Relaxed structures from a DFT study of interstitial H near the interface of amorphous Al2O3 on amorphous In3GaZn2O8

They can include metastable forms and reference structures, such as a clean host or a free molecule. Learned potentials proposed many of the starting structures, and made any amorphous part.

A periodic cell (Al52Ga10HIn30O158Zn20, net moment 1 μB), relaxed in r2SCAN:
271
Lattice="11 0 0 0 11 0 0 0 26.1985" pbc="T T T"
O 0.338 10.068 0.201
O 7.534 9.478 0.251
In 8.233 3.531 0.392
In 2.553 3.735 0.65
O 5.532 7.164 0.611
Zn 6.925 0.242 0.811
Zn 3.602 0.335 0.783
O 9.235 5.198 0.98
Ga 5.727 5.277 1.033
O 5.974 3.197 1.143
In 3.459 7.463 1.099
In 9.391 9.105 1.089
O 1.307 7.733 1.154
O 3.853 5.213 1.413
In 0.105 6.017 1.427
Zn 0.029 2.415 1.634
O 9.156 2.26 1.719
O 3.274 9.67 1.748
O 3.299 2.023 1.939
Zn 1.333 9.722 1.96
O 1.025 3.985 2.264
O 5.842 0.146 2.432
O 9.459 7.498 2.429
O 0.846 0.785 2.558
O 8.868 10.521 2.581
O 6.54 5.624 2.734
Zn 8.475 5.733 2.69
In 5.351 2.151 2.803
O 3.918 7.259 3.162
Zn 4.128 5.196 3.409
Ga 10.325 0.087 3.545
Ga 2.329 1.503 3.48
Zn 8.855 2.744 3.546
O 0.575 6.514 3.637
In 4.276 9.421 3.598
O 0.273 9.444 3.669
O 7.162 1.962 3.99
O 9.443 4.523 4.007
Ga 10.224 7.751 4.144
O 6.191 8.896 4.094
In 7.256 10.695 4.141
O 4.712 3.535 4.232
O 3.435 0.271 4.338
In 0.645 4.429 4.324
Zn 2.313 7.118 4.32
In 6.461 6.888 4.548
O 10.064 1.537 4.604
O 2.656 5.281 4.804
O 1.774 2.571 4.88
O 8.579 7.157 5.048
O 3.012 8.641 5.314
Zn 1.272 9.493 5.384
O 8.861 10.202 5.559
In 6.295 2.854 5.673
O 6.86 4.984 5.658
O 6.248 0.401 5.971
O 10.898 8.128 5.95
Zn 4.236 0.398 6.109
In 3.184 3.865 6.135
In 8.96 5.032 6.054
O 0.094 4.846 6.325
O 5.349 7.039 6.334
In 9.179 1.087 6.466
Zn 1.23 1.584 6.532
O 4.477 2.288 6.611
O 8.141 2.976 6.765
In 8.9 8.457 6.857
O 1.349 10.649 6.889
Zn 0.393 6.574 7.091
In 3.93 8.133 7.243
Zn 5.949 5.511 7.322
O 10.679 1.846 7.584
O 2.113 2.911 7.717
O 9.374 6.473 7.685
O 4.304 10.163 7.767
O 4.205 4.747 7.958
O 1.843 7.744 7.979
In 6.423 10.815 8.011
O 7.324 8.9 8.139
Ga 0.977 9.487 8.23
O 8.341 0.634 8.366
In 3.988 2.636 8.69
O 10.219 9.189 8.836
O 5.927 1.769 8.892
In 7.778 2.813 8.873
O 6.817 4.881 8.982
In 0.386 3.074 9.059
Zn 8.647 5.613 9.249
O 4.843 7.576 9.442
O 9.469 3.879 9.696
In 4.785 5.386 9.946
O 1.833 9.667 9.896
In 3.915 10.224 9.938
O 3.185 1.18 9.994
Zn 2.05 7.545 9.954
In 9.277 0.088 10.117
In 6.697 8.364 10.072
O 5.993 10.358 10.272
O 10.805 1.422 10.445
O 1.804 3.789 10.396
Ga 10.063 8.063 10.367
O 8.414 7.152 10.497
Zn 1.443 0.504 10.694
O 4.615 3.37 10.665
O 0.373 6.87 10.709
Zn 5.953 1.724 10.9
O 7.952 1.689 10.865
O 3.092 6.386 11.061
Ga 3.002 2.794 11.525
O 9.78 9.521 11.538
In 9.342 2.864 11.828
In 1.399 5.293 11.902
O 5.862 5.841 11.864
O 3.754 9.537 12.019
Zn 7.971 6.268 12.229
O 2.122 1.327 12.333
In 4.443 7.442 12.284
H 5.765 5.008 12.372
O 6.301 8.473 12.399
O 10.887 3.947 12.509
Zn 5.588 10.326 12.641
O 5.338 1.23 12.652
O 8.104 4.433 12.687
O 2.931 4.099 12.845
O 10.047 1.362 13.333
Ga 9.937 8.972 13.312
O 8.721 7.548 13.517
Ga 0.869 1.447 13.631
O 0.636 8.373 13.735
In 2.478 9.477 13.659
O 3.406 7.545 14.012
O 5.717 3.904 14.147
O 0.893 5.648 14.065
Ga 5.896 2.052 14.162
Al 10.965 4.193 14.235
Al 7.597 4.147 14.346
Zn 3.842 4.433 14.399
O 7.695 2.358 14.54
In 7.101 8.423 14.502
O 6.302 10.335 14.581
O 1.328 10.941 14.587
O 0.954 2.858 14.794
O 9.409 9.901 14.836
Al 0.76 7.093 14.966
In 9.182 1.043 15.236
O 9.47 4.431 15.186
O 7.3 5.665 15.361
O 3.079 9.38 15.733
O 5.235 1.53 15.871
O 4.048 5.75 15.889
O 10.227 7.236 15.883
Al 3.642 7.626 15.852
O 5.624 7.65 15.893
Al 8.96 5.992 16.023
Al 6.132 0.004 16.201
O 1.935 6.888 16.232
O 3.026 3.511 16.288
Al 9.758 8.937 16.318
Al 1.828 10.508 16.28
Al 5.765 5.822 16.376
Al 1.243 2.623 16.56
O 8.079 8.378 16.592
O 10.405 2.029 16.731
Al 2.377 5.184 16.691
O 7.802 0.344 16.755
O 2.09 1.121 16.882
Al 4.543 2.816 16.941
O 0.283 9.712 16.936
O 0.653 4.323 17.027
O 5.736 4.14 17.182
Al 9.767 3.591 17.335
O 5.495 9.823 17.348
Al 6.529 8.254 17.462
O 8.871 5.173 17.595
O 8.031 2.865 17.782
O 3.868 7.74 17.853
O 6.579 6.392 17.95
Al 7.244 4.424 18.114
O 2.588 10.239 18.225
Al 7.892 1.204 18.305
Al 4.093 9.399 18.328
O 4.209 2.006 18.446
O 2.546 5.302 18.445
Al 2.536 1.119 18.718
Al 0.826 9.62 18.675
O 1.425 2.58 18.76
Al 2.7 6.966 18.937
O 10.187 3.499 19.149
Al 1.089 4.382 19.07
O 6.455 0.601 19.155
O 1.313 7.999 19.153
O 6.804 8.551 19.219
O 9.305 0.88 19.335
O 10.135 9.103 19.267
O 0.023 5.767 19.435
O 0.779 0.222 19.537
Al 10.862 1.858 19.494
Al 7.18 6.817 19.676
O 7.461 4.739 19.863
Al 9.409 5.046 19.914
Al 10.637 7.447 19.9
Al 5.065 1.552 19.969
O 8.893 6.818 20.013
O 4.513 9.378 20.125
Al 6.357 10.004 20.276
Al 9.451 10.364 20.256
O 3.325 0.903 20.407
O 3.403 6.8 20.544
O 1.811 4.322 20.885
O 5.901 6.41 20.857
O 5.887 2.847 20.964
O 7.945 10.221 21.062
O 0.415 1.922 21.242
Al 6.105 4.653 21.31
Al 4.797 7.783 21.293
O 5.543 0.378 21.379
Al 0.93 0.212 21.451
O 2.046 9.837 21.531
Al 3.766 10.495 21.479
O 9.804 4.654 21.607
Al 2.91 5.511 21.631
O 0.112 7.451 21.615
O 10.386 10.429 21.729
O 6.14 8.799 21.958
Al 1.335 3.111 22.078
O 4.33 4.59 22.196
Al 6.48 1.69 22.304
Al 1.664 8.171 22.381
Al 0.069 5.773 22.509
O 3.591 8.293 22.577
O 8.142 2.299 22.683
Al 7.52 9.589 22.653
O 7.149 4.866 22.818
O 1.849 6.316 22.79
O 2.728 2.431 23
Al 8.789 4.107 22.958
O 0.596 4.057 23.323
O 3.947 10.926 23.291
O 0.989 0.435 23.424
Al 10.416 10.014 23.427
Al 4.109 3.415 23.509
O 8.943 8.914 23.469
O 6.988 0.092 23.558
O 5.552 2.398 23.681
O 9.774 5.9 23.754
Al 2.621 0.877 23.879
O 0.708 8.818 23.853
O 4.956 6.435 24.068
Al 6.508 5.769 24.224
Al 4.096 7.906 24.207
Al 8.525 1.526 24.261
Al 5.376 10.801 24.347
Al 9.201 7.39 24.416
O 9.805 0.333 24.566
O 9.311 3.366 24.59
O 7.504 7.123 24.836
O 5.34 9.097 24.814
Al 0.042 3.854 24.964
O 3.976 3.389 25.295
O 2.77 8.044 25.341
Al 0.505 0.61 25.367
O 2.327 0.634 25.56
O 7.431 1.792 25.647
Al 5.655 2.583 25.585
O 6.556 4.61 25.563
Al 0.975 8.411 25.62
O 5.159 0.763 25.827
O 10.218 7.779 25.795
Al 6.505 8.219 25.829
O 0.419 2.333 25.866
O 1.003 4.953 25.959

A periodic cell (Al52Ga10HIn30O158Zn20, net moment 1 μB), relaxed in r2SCAN:
271
Lattice="11 0 0 0 11 0 0 0 26.1985" pbc="T T T"
O 7.54 9.474 0.238
O 0.336 10.061 0.2
In 8.225 3.521 0.409
O 5.531 7.155 0.616
In 2.546 3.729 0.651
Zn 6.962 0.245 0.819
Zn 3.609 0.324 0.778
O 9.22 5.183 1.002
Ga 5.72 5.264 1.048
In 3.455 7.444 1.103
In 9.395 9.104 1.08
O 5.966 3.185 1.151
O 1.306 7.723 1.158
O 3.843 5.209 1.412
In 0.09 6.01 1.435
Zn 0.038 2.4 1.636
O 9.168 2.234 1.702
O 3.269 9.658 1.73
O 3.287 2.025 1.907
Zn 1.333 9.713 1.957
O 1.028 3.959 2.277
O 5.846 0.11 2.412
O 9.437 7.485 2.402
O 8.847 10.528 2.55
O 0.852 0.766 2.56
O 6.519 5.617 2.748
Zn 8.451 5.726 2.713
In 5.319 2.114 2.796
O 3.931 7.246 3.163
Zn 4.112 5.183 3.413
Ga 10.308 0.074 3.526
Ga 2.328 1.519 3.459
Zn 8.864 2.736 3.524
O 0.558 6.489 3.615
O 0.232 9.421 3.624
In 4.279 9.441 3.563
O 7.157 1.97 3.925
O 9.436 4.509 4.017
Ga 10.19 7.72 4.109
In 7.256 10.691 4.122
O 4.695 3.521 4.215
O 6.154 8.909 4.188
O 3.552 0.362 4.258
In 0.634 4.413 4.334
Zn 2.302 7.107 4.285
O 10.058 1.523 4.586
In 6.397 6.874 4.567
O 2.633 5.275 4.815
O 1.777 2.558 4.878
O 8.533 7.116 5
O 2.942 8.703 5.206
Zn 1.172 9.468 5.363
O 8.878 10.168 5.511
In 6.327 2.866 5.623
O 6.841 4.982 5.679
O 10.846 8.075 5.894
Zn 4.302 0.48 6.032
O 6.342 0.477 5.956
In 3.183 3.857 6.139
In 8.946 5.003 6.064
O 0.092 4.803 6.349
O 5.151 6.924 6.278
In 9.158 1.049 6.438
Zn 1.213 1.539 6.493
O 4.537 2.344 6.616
O 8.157 2.953 6.74
In 8.872 8.409 6.796
O 1.269 10.618 6.855
Zn 0.371 6.55 7.083
In 3.857 8.251 7.109
Zn 5.875 5.477 7.32
O 10.664 1.824 7.548
O 4.29 10.299 7.621
O 2.138 2.832 7.699
O 9.35 6.444 7.666
O 1.758 7.754 7.886
O 7.148 8.754 7.903
O 4.168 4.693 8.042
In 6.41 10.764 7.974
Ga 0.936 9.474 8.222
O 8.329 0.557 8.333
In 4.003 2.536 8.688
In 7.777 2.771 8.838
O 10.171 9.195 8.823
O 5.94 1.693 8.931
O 6.837 4.812 8.924
In 0.404 3.076 8.972
O 4.336 8.009 9.221
Zn 8.648 5.594 9.274
O 9.485 3.836 9.651
Zn 2.25 7.508 9.823
In 6.512 8.112 9.773
O 1.806 9.672 9.86
In 3.944 10.117 9.87
O 3.241 1.102 10.018
In 4.74 5.232 9.995
In 9.266 10.984 10.068
O 6.069 10.151 10.216
O 10.804 1.365 10.386
O 1.78 3.725 10.404
O 8.473 7.227 10.397
Ga 10.144 8.05 10.359
O 0.508 6.895 10.625
Zn 1.468 0.459 10.664
O 4.64 3.278 10.729
Zn 5.971 1.623 10.911
O 7.977 1.657 10.851
O 3.164 6.311 11.067
O 5.968 6.488 11.113
Ga 2.997 2.754 11.542
O 9.861 9.509 11.547
In 9.551 2.674 11.674
In 1.397 5.307 11.846
O 3.789 9.522 12.022
H 6.933 4.473 12.138
Zn 7.74 6.741 12.189
O 2.092 1.301 12.32
In 4.477 7.458 12.297
O 10.701 4.112 12.426
O 7.757 4.714 12.584
O 5.368 1.186 12.67
Zn 5.616 10.286 12.711
O 6.305 8.449 12.75
O 2.869 4.066 12.853
O 10.079 1.323 13.314
Ga 9.96 9.007 13.334
O 8.759 7.593 13.597
Ga 0.891 1.419 13.66
In 2.509 9.474 13.667
O 0.656 8.406 13.764
O 0.898 5.666 14.032
O 3.416 7.53 14.022
Al 10.913 4.246 14.146
Ga 5.913 2.025 14.185
O 5.689 3.88 14.188
Al 7.532 4.231 14.341
Zn 3.848 4.484 14.356
O 7.722 2.432 14.452
O 1.377 10.949 14.617
O 0.89 2.904 14.735
In 7.155 8.535 14.657
O 6.357 10.47 14.662
O 9.365 4.563 14.934
O 9.426 9.938 14.872
Al 0.757 7.099 14.96
In 9.141 1.078 15.221
O 7.244 5.721 15.379
O 3.098 9.39 15.751
O 5.241 1.584 15.915
O 4.047 5.764 15.9
Al 8.951 6.008 15.947
O 10.227 7.257 15.897
Al 3.646 7.639 15.868
O 5.616 7.695 15.979
O 1.928 6.896 16.232
Al 6.132 0.071 16.289
O 2.992 3.53 16.281
Al 1.852 10.524 16.314
Al 5.751 5.869 16.422
Al 9.787 8.96 16.352
Al 1.21 2.661 16.5
O 10.369 2.084 16.689
Al 2.364 5.2 16.697
O 8.093 8.454 16.668
O 7.812 0.409 16.795
O 2.037 1.163 16.902
Al 4.526 2.873 16.954
O 0.625 4.327 17.04
O 0.302 9.729 16.965
O 5.727 4.184 17.221
Al 9.764 3.58 17.441
O 5.497 9.86 17.406
O 8.875 5.157 17.503
Al 6.531 8.284 17.521
O 8.025 2.891 17.851
O 3.853 7.757 17.884
O 6.608 6.412 17.99
Al 7.252 4.468 18.123
O 2.588 10.277 18.227
Al 7.898 1.232 18.357
Al 4.082 9.416 18.355
O 4.197 2.046 18.456
O 2.536 5.314 18.453
Al 2.527 1.16 18.732
Al 0.831 9.64 18.704
O 1.413 2.6 18.834
Al 2.697 6.975 18.962
Al 1.097 4.394 19.105
O 6.453 0.622 19.177
O 10.178 3.509 19.214
O 1.318 8.017 19.18
O 6.806 8.565 19.269
O 10.139 9.114 19.287
O 9.317 0.897 19.372
O 0.016 5.774 19.449
O 0.78 0.233 19.58
Al 10.872 1.87 19.566
Al 7.193 6.831 19.715
O 7.489 4.77 19.878
Al 10.647 7.459 19.922
Al 5.061 1.576 19.977
Al 9.415 5.062 19.984
O 8.905 6.835 20.052
O 4.507 9.391 20.148
Al 6.353 10.023 20.307
Al 9.456 10.372 20.28
O 3.333 0.918 20.412
O 3.407 6.803 20.563
O 1.808 4.343 20.918
O 5.905 6.419 20.884
O 5.898 2.865 20.969
O 7.946 10.24 21.084
O 0.409 1.926 21.301
Al 6.107 4.663 21.331
Al 4.798 7.795 21.311
O 5.543 0.398 21.395
Al 0.928 0.214 21.496
Al 3.768 10.515 21.491
O 0.129 7.446 21.635
O 2.053 9.846 21.55
O 9.822 4.653 21.651
Al 2.918 5.523 21.663
O 10.386 10.421 21.755
O 6.138 8.817 21.975
Al 1.345 3.121 22.107
O 4.335 4.591 22.208
Al 6.485 1.704 22.312
Al 1.675 8.178 22.403
Al 0.088 5.775 22.55
O 3.594 8.294 22.593
O 8.147 2.303 22.695
Al 7.524 9.594 22.671
O 7.156 4.87 22.833
O 1.863 6.326 22.826
O 2.738 2.428 23.008
Al 8.792 4.107 22.99
O 3.955 10.929 23.302
O 0.998 0.434 23.443
O 0.618 4.068 23.355
Al 10.409 10 23.45
Al 4.115 3.417 23.521
O 8.94 8.903 23.481
O 6.997 0.096 23.574
O 5.56 2.407 23.688
O 9.778 5.894 23.78
Al 2.631 0.878 23.896
O 0.712 8.818 23.866
O 4.955 6.43 24.071
Al 6.504 5.763 24.241
Al 4.098 7.902 24.221
Al 8.521 1.515 24.269
Al 9.195 7.382 24.433
Al 5.382 10.796 24.359
O 9.806 0.327 24.576
O 9.315 3.359 24.607
O 7.5 7.115 24.849
O 5.341 9.092 24.823
Al 0.041 3.849 24.985
O 3.973 3.386 25.3
O 2.77 8.036 25.348
Al 0.511 0.604 25.372
O 2.329 0.622 25.57
Al 5.652 2.581 25.596
O 6.551 4.599 25.573
Al 0.979 8.402 25.63
O 7.431 1.785 25.655
O 5.159 0.764 25.828
O 10.222 7.771 25.799
Al 6.504 8.214 25.841
O 0.433 2.328 25.868
O 0.994 4.953 25.978

A periodic cell (Al52Ga10HIn30O158Zn20, charge +1), relaxed in r2SCAN:
271
Lattice="11 0 0 0 11 0 0 0 26.1985" pbc="T T T"
O 0.331 10.073 0.213
O 7.524 9.477 0.267
In 8.246 3.526 0.38
In 2.549 3.744 0.645
O 5.539 7.164 0.63
Zn 6.898 0.235 0.813
Zn 3.59 0.342 0.781
O 9.232 5.194 0.996
Ga 5.729 5.276 1.039
In 3.465 7.465 1.101
In 9.386 9.113 1.091
O 5.973 3.203 1.154
O 1.313 7.739 1.167
O 3.853 5.215 1.423
In 0.096 6.033 1.417
Zn 0.03 2.435 1.628
O 9.159 2.262 1.728
O 3.272 9.678 1.755
O 3.302 2.03 1.95
Zn 1.332 9.724 1.959
O 1.027 3.997 2.272
O 9.452 7.506 2.44
O 5.833 0.144 2.456
O 0.847 0.799 2.557
O 8.863 10.52 2.598
Zn 8.47 5.737 2.694
In 5.351 2.157 2.806
O 6.535 5.626 2.754
O 3.926 7.267 3.169
Zn 4.121 5.194 3.409
Ga 10.33 0.107 3.527
Ga 2.328 1.512 3.481
Zn 8.853 2.75 3.547
In 4.282 9.435 3.591
O 0.571 6.529 3.651
O 0.271 9.458 3.674
O 7.162 1.965 4.001
O 9.44 4.527 4.019
Ga 10.219 7.766 4.148
O 6.185 8.905 4.124
In 7.258 10.698 4.148
O 4.708 3.536 4.244
In 0.643 4.443 4.323
Zn 2.314 7.126 4.305
O 3.415 0.269 4.352
In 6.456 6.893 4.548
O 10.058 1.535 4.612
O 2.657 5.292 4.813
O 1.768 2.579 4.881
O 8.574 7.165 5.059
O 3.012 8.643 5.316
Zn 1.277 9.506 5.374
O 8.836 10.204 5.588
In 6.292 2.858 5.677
O 6.859 4.988 5.665
O 6.24 0.407 5.98
O 10.892 8.149 5.96
Zn 4.231 0.403 6.111
In 3.18 3.862 6.128
In 8.958 5.042 6.055
O 0.092 4.855 6.33
O 5.356 7.045 6.343
In 9.173 1.091 6.469
Zn 1.217 1.593 6.527
O 4.475 2.294 6.619
O 8.135 2.98 6.772
In 8.891 8.46 6.864
O 1.356 10.659 6.883
Zn 0.393 6.587 7.076
In 3.93 8.136 7.229
Zn 5.945 5.511 7.324
O 10.674 1.843 7.593
O 2.107 2.917 7.714
O 9.374 6.481 7.69
O 4.301 10.156 7.764
O 4.196 4.758 7.958
O 1.851 7.755 7.969
In 6.42 10.814 8.013
O 7.33 8.904 8.164
Ga 0.979 9.496 8.216
O 8.336 0.633 8.366
In 3.98 2.643 8.693
O 10.224 9.205 8.826
O 5.925 1.777 8.891
In 7.771 2.817 8.877
O 6.809 4.889 8.984
In 0.384 3.081 9.06
Zn 8.641 5.615 9.248
O 4.824 7.595 9.423
O 9.462 3.882 9.684
In 4.763 5.394 9.941
Zn 2.04 7.564 9.946
O 1.832 9.669 9.883
In 3.915 10.216 9.934
O 3.195 1.166 9.973
In 9.297 0.106 10.099
In 6.677 8.367 10.086
O 5.987 10.364 10.252
O 10.823 1.425 10.438
O 1.808 3.806 10.383
Ga 10.048 8.076 10.352
O 8.4 7.166 10.482
Zn 1.465 0.523 10.686
O 4.605 3.376 10.66
O 0.357 6.883 10.679
Zn 5.948 1.709 10.893
O 7.956 1.682 10.855
O 3.08 6.405 11.046
Ga 3 2.828 11.538
O 9.748 9.539 11.511
In 9.322 2.867 11.836
O 5.842 5.858 11.834
In 1.385 5.313 11.887
O 3.742 9.541 12.011
Zn 7.97 6.284 12.222
O 2.128 1.355 12.326
H 5.755 5.025 12.346
In 4.428 7.442 12.294
O 6.285 8.478 12.37
O 10.884 3.949 12.476
O 5.336 1.233 12.642
O 8.071 4.445 12.639
Zn 5.566 10.329 12.662
O 2.93 4.143 12.838
O 10.043 1.365 13.318
Ga 9.923 9.005 13.299
O 8.705 7.582 13.483
Ga 0.865 1.462 13.621
O 0.621 8.394 13.706
In 2.469 9.488 13.661
O 0.865 5.677 14.02
O 3.388 7.554 14.01
Ga 5.887 2.074 14.149
O 5.708 3.924 14.119
Al 10.957 4.21 14.202
Al 7.593 4.171 14.316
Zn 3.834 4.445 14.409
O 7.691 2.377 14.503
In 7.099 8.424 14.512
O 6.284 10.33 14.573
O 1.327 10.959 14.579
O 0.947 2.881 14.773
O 9.4 9.921 14.824
Al 0.743 7.11 14.943
O 9.443 4.464 15.097
In 9.165 1.063 15.227
O 7.288 5.696 15.329
O 3.064 9.389 15.726
O 5.226 1.543 15.851
O 4.04 5.765 15.893
O 10.204 7.252 15.854
Al 3.627 7.635 15.858
O 5.612 7.665 15.889
Al 8.959 5.982 15.99
Al 6.116 0.013 16.193
O 1.915 6.89 16.21
O 3.019 3.526 16.274
Al 9.747 8.953 16.31
Al 1.82 10.522 16.281
Al 5.762 5.838 16.369
Al 1.227 2.638 16.541
O 8.063 8.418 16.585
O 7.784 0.365 16.741
O 10.39 2.047 16.708
Al 2.362 5.194 16.692
O 2.074 1.14 16.876
Al 4.537 2.829 16.931
O 0.272 9.722 16.93
O 0.639 4.328 17.022
O 5.74 4.149 17.161
O 5.482 9.835 17.345
Al 9.759 3.581 17.377
Al 6.521 8.269 17.463
O 8.863 5.162 17.554
O 8.024 2.865 17.799
O 3.851 7.753 17.849
O 6.58 6.403 17.941
Al 7.24 4.431 18.108
O 2.578 10.252 18.213
Al 7.883 1.201 18.307
Al 4.083 9.411 18.332
O 4.206 2.017 18.436
O 2.534 5.312 18.444
Al 2.53 1.132 18.713
Al 0.816 9.625 18.672
O 1.413 2.587 18.769
Al 2.695 6.974 18.943
Al 1.089 4.387 19.085
O 6.448 0.6 19.158
O 10.177 3.5 19.171
O 1.307 8.005 19.152
O 6.796 8.558 19.22
O 9.302 0.878 19.332
O 10.129 9.105 19.266
O 0.014 5.765 19.443
O 0.774 0.223 19.545
Al 10.859 1.858 19.513
Al 7.177 6.823 19.673
O 7.46 4.751 19.856
Al 9.403 5.051 19.942
Al 10.635 7.45 19.904
Al 5.06 1.559 19.962
O 8.889 6.823 20.016
O 4.506 9.386 20.128
Al 6.353 10.009 20.282
Al 9.447 10.364 20.258
O 3.328 0.909 20.398
O 3.401 6.804 20.546
O 1.814 4.324 20.89
O 5.899 6.418 20.859
O 5.88 2.858 20.959
O 7.942 10.224 21.067
O 0.413 1.922 21.255
Al 6.099 4.663 21.313
Al 4.793 7.79 21.294
O 5.54 0.389 21.386
Al 0.924 0.21 21.457
O 2.048 9.845 21.543
Al 3.765 10.508 21.48
O 9.796 4.657 21.629
Al 2.909 5.517 21.638
O 0.113 7.452 21.619
O 10.381 10.425 21.734
O 6.133 8.809 21.964
Al 1.34 3.112 22.083
O 4.329 4.597 22.207
Al 6.467 1.706 22.296
Al 1.664 8.172 22.388
Al 0.071 5.776 22.524
O 3.59 8.287 22.583
O 8.133 2.291 22.686
Al 7.522 9.586 22.657
O 7.146 4.864 22.822
O 1.85 6.32 22.798
O 2.729 2.426 23.004
Al 8.776 4.082 22.963
O 0.605 4.06 23.327
O 3.947 10.927 23.298
O 0.98 0.433 23.436
Al 10.415 10.012 23.432
Al 4.105 3.417 23.515
O 8.941 8.911 23.478
O 7 0.092 23.577
O 5.55 2.399 23.687
O 9.798 5.904 23.783
Al 2.615 0.873 23.884
O 0.706 8.816 23.863
O 4.959 6.437 24.095
Al 6.511 5.767 24.23
Al 4.096 7.907 24.212
Al 8.486 1.48 24.255
Al 9.207 7.391 24.428
Al 5.375 10.802 24.352
O 9.796 0.325 24.576
O 9.304 3.367 24.594
O 7.509 7.119 24.849
O 5.34 9.098 24.822
Al 0.034 3.866 24.96
O 3.974 3.391 25.303
Al 0.495 0.618 25.368
O 2.772 8.05 25.352
O 2.318 0.639 25.566
Al 5.654 2.59 25.592
O 6.558 4.605 25.571
Al 0.977 8.416 25.627
O 7.423 1.788 25.659
O 5.156 0.763 25.838
O 10.22 7.779 25.816
Al 6.504 8.214 25.833
O 0.416 2.344 25.868
O 0.998 4.96 25.965
